Relaxed structures: PdNi2Sn4

In PdNi2Sn4, a fraction x of the Ni atoms was replaced by Co. Every composition used one cell of 14 atoms with 4 of these sites, and the atoms and the lattice relaxed.

PdNi2Sn4 (P-1), relaxed in r2SCAN:
{"group": "P-1", "cell": {"a": 4.126, "b": 5.257, "c": 6.578, "alpha": 103.91, "beta": 108.22, "gamma": 90.02}, "sites": [["Ni", "2i", 0.2182, 0.3374, 0.4363], ["Pd", "1a", 0, 0, 0], ["Sn", "2i", 0.1787, 0.8141, 0.3571], ["Sn", "2i", 0.4212, 0.6662, 0.8429]]}

PdNi2Sn4 (P-1), relaxed in PBEsol:
{"group": "P-1", "cell": {"a": 4.103, "b": 5.24, "c": 6.535, "alpha": 104.16, "beta": 108.26, "gamma": 90.0}, "sites": [["Ni", "2i", 0.2182, 0.3374, 0.4364], ["Pd", "1a", 0, 0, 0], ["Sn", "2i", 0.1777, 0.8127, 0.3554], ["Sn", "2i", 0.422, 0.668, 0.8442]]}

PdNi2Sn4 (P-1), relaxed in HSE06:
{"group": "P-1", "cell": {"a": 4.109, "b": 5.247, "c": 6.558, "alpha": 103.92, "beta": 108.14, "gamma": 90.07}, "sites": [["Ni", "2i", 0.2182, 0.336, 0.4362], ["Pd", "1a", 0, 0, 0], ["Sn", "2i", 0.1784, 0.8134, 0.3562], ["Sn", "2i", 0.4208, 0.6662, 0.8426]]}

Pd2CoNi3Sn8 (P1), relaxed in PBEsol:
14
Lattice="6.2082 -2.0484 0.0037 -1.3263 4.1 5.0506 -1.3277 -4.098 5.0486" pbc="T T T"
Sn 3.733 -2.02 0.953
Co 2.246 0.002 1.721
Sn 4.362 -4.088 3.365
Ni 2.626 -2.067 3.364
Sn 4.343 -0.007 3.351
Sn 1.136 0.002 4.095
Pd 4.864 2.045 5.04
Pd -1.325 0.007 5.058
Sn 2.415 -2.076 6.002
Sn -0.777 -2.064 6.719
Sn -0.777 2.067 6.722
Ni 0.929 0.001 6.752
Ni 1.312 -2.028 8.409
Sn -0.207 0 9.171

Pd2CoNi3Sn8 (P1), relaxed in HSE06:
14
Lattice="6.2271 -2.0503 0.0197 -1.3165 4.1063 5.0561 -1.3194 -4.1038 5.0533" pbc="T T T"
Sn 3.739 -2.016 0.964
Co 2.255 0.003 1.727
Sn 4.377 -4.092 3.371
Ni 2.642 -2.075 3.382
Sn 4.353 -0.007 3.355
Sn 1.156 0.003 4.103
Pd -1.315 0.009 5.065
Pd 4.893 2.048 5.06
Sn 2.431 -2.085 6.017
Sn -0.75 -2.073 6.736
Sn -0.749 2.077 6.738
Ni 0.948 0.001 6.755
Ni 1.34 -2.024 8.435
Sn -0.181 0.001 9.195

PdCoNiSn4 (P1), relaxed in r2SCAN:
14
Lattice="6.2553 -2.0656 0.0349 -1.3128 4.1291 5.0401 -1.3098 -4.1241 5.0369" pbc="T T T"
Sn 3.742 -2.063 0.969
Co 2.256 0 1.722
Sn 4.392 -4.126 3.348
Sn 4.391 0.001 3.35
Ni 2.695 -2.062 3.386
Sn 1.17 0 4.121
Pd 4.931 -2.063 5.069
Pd 4.929 2.063 5.071
Sn 2.431 -2.061 6.007
Sn -0.72 -2.062 6.715
Sn -0.722 2.065 6.717
Co 0.945 0.002 6.761
Ni 1.383 -2.06 8.425
Sn -0.141 0.003 9.159

PdCoNiSn4 (P1), relaxed in PBEsol:
14
Lattice="6.2172 -2.0524 0.0193 -1.3172 4.1029 5.023 -1.3141 -4.0973 5.0192" pbc="T T T"
Sn 3.73 -2.05 0.961
Co 2.244 0 1.71
Sn 4.363 -4.099 3.334
Sn 4.361 0.001 3.336
Ni 2.663 -2.049 3.365
Sn 1.142 0 4.094
Pd 4.888 -2.05 5.037
Pd 4.887 2.05 5.039
Sn 2.414 -2.047 5.982
Sn -0.739 -2.048 6.68
Co 0.929 0.002 6.731
Sn -0.74 2.052 6.682
Ni 1.348 -2.046 8.386
Sn -0.174 0.003 9.115

Pd2Co3NiSn8 (P1), relaxed in PBEsol:
14
Lattice="6.2257 -2.0507 0.0414 -1.3013 4.0991 5.0025 -1.2984 -4.0949 4.9997" pbc="T T T"
Sn 3.728 -2.05 0.976
Co 2.238 0.015 1.695
Sn 4.359 -4.085 3.347
Sn 4.359 -0.012 3.343
Co 2.698 -2.047 3.357
Sn 1.175 -4.067 4.083
Sn 1.183 -0.028 4.087
Pd -1.299 0.009 5.004
Pd 4.911 2.041 5.039
Sn 2.439 -2.046 5.953
Sn -0.724 -2.049 6.668
Co 0.933 -0.014 6.702
Sn -0.708 2.052 6.685
Ni 1.39 -2.048 8.365

Pd2Co3NiSn8 (P1), relaxed in HSE06:
14
Lattice="6.2578 -2.0526 0.083 -1.2747 4.1023 4.99 -1.2708 -4.0964 4.9862" pbc="T T T"
Sn 3.734 -2.052 1.001
Co 2.24 0.016 1.704
Sn 4.387 -0.02 3.35
Sn 4.387 -4.079 3.356
Co 2.757 -2.048 3.378
Sn 1.222 -4.06 4.094
Sn 1.233 -0.035 4.099
Pd -1.271 0.012 4.994
Pd 4.967 2.041 5.066
Sn 2.473 -2.045 5.957
Sn -0.664 -2.051 6.664
Co 0.958 -0.014 6.7
Sn -0.649 2.056 6.689
Ni 1.482 -2.048 8.373

PdCo2Sn4 (P-1), relaxed in r2SCAN:
{"group": "P-1", "cell": {"a": 4.115, "b": 5.163, "c": 6.605, "alpha": 102.84, "beta": 108.13, "gamma": 90.03}, "sites": [["Co", "2i", 0.2124, 0.3339, 0.4248], ["Pd", "1a", 0, 0, 0], ["Sn", "2i", 0.1827, 0.8156, 0.3651], ["Sn", "2i", 0.4171, 0.661, 0.8346]]}

PdCo2Sn4 (P-1), relaxed in PBEsol:
{"group": "P-1", "cell": {"a": 4.091, "b": 5.149, "c": 6.56, "alpha": 103.19, "beta": 108.15, "gamma": 90.02}, "sites": [["Co", "2i", 0.2134, 0.3341, 0.4268], ["Pd", "1a", 0, 0, 0], ["Sn", "2i", 0.1813, 0.8142, 0.3622], ["Sn", "2i", 0.4179, 0.6633, 0.8361]]}
